Relaxed structures from a DFT study of the aqueous oxidation of the Si-H bond of SiH2(GeH3)-H (a cluster model of SiGe) by peracetic acid; 3 further explicit waters

They can include metastable forms and fragments. Learned potentials proposed many of the starting structures.

The products' complex (2 C, 1 Ge, 16 H, 6 O and 1 Si atoms, singlet), relaxed in B3LYP-D4 in a continuum of water:
26
pbc="F F F"
Ge -0.775 2.666 -1.361
Si 0.956 1.863 0.089
H 1.382 0.282 2.559
O 0.361 1.429 1.584
O -1.274 -0.91 -1.032
C -0.25 -1.494 -1.393
C 0.241 -1.469 -2.811
O 0.524 -2.171 -0.571
O 1.799 -0.477 3.029
O -0.074 -2.201 1.959
O -1.849 -0.108 1.489
H -0.543 2.183 -2.808
H -2.157 2.162 -0.902
H -0.82 4.21 -1.38
H 1.971 2.913 0.348
H 1.645 0.707 -0.545
H -0.495 0.92 1.599
H 0.582 -2.468 -3.12
H 1.109 -0.791 -2.859
H -0.542 -1.1 -3.484
H 0.661 -1.689 2.377
H 2.687 -0.552 2.647
H 0.219 -2.15 0.405
H -0.844 -1.602 2.039
H -1.776 -0.419 0.552
H -2.737 0.265 1.59

An intermediate (2 C, 1 Ge, 16 H, 6 O and 1 Si atoms, singlet), relaxed in B3LYP-D4 in a continuum of water:
26
pbc="F F F"
Ge -4.274 -0.461 -0.572
Si -1.777 -0.387 -0.644
H -1.706 1.102 -0.59
O 0.184 -0.115 -0.666
O 0.906 -1.355 -0.747
C 1.567 -1.665 0.372
C 2.302 -2.965 0.234
O 1.575 -0.969 1.375
O 1.366 3.208 0.484
O 0.512 1.448 2.061
O 1.572 1.897 -1.607
H -4.914 -1.89 -0.611
H -4.948 0.173 0.693
H -5.014 0.27 -1.743
H -1.601 -1.225 0.573
H -1.679 -1.094 -1.949
H 1.004 2.502 1.174
H 2.131 -3.435 -0.741
H 1.973 -3.638 1.04
H 3.377 -2.771 0.373
H 0.681 3.89 0.364
H 1.487 2.686 -0.449
H 0.828 0.571 1.722
H 0.885 1.531 2.953
H 1.075 1.065 -1.328
H 2.489 1.624 -1.771
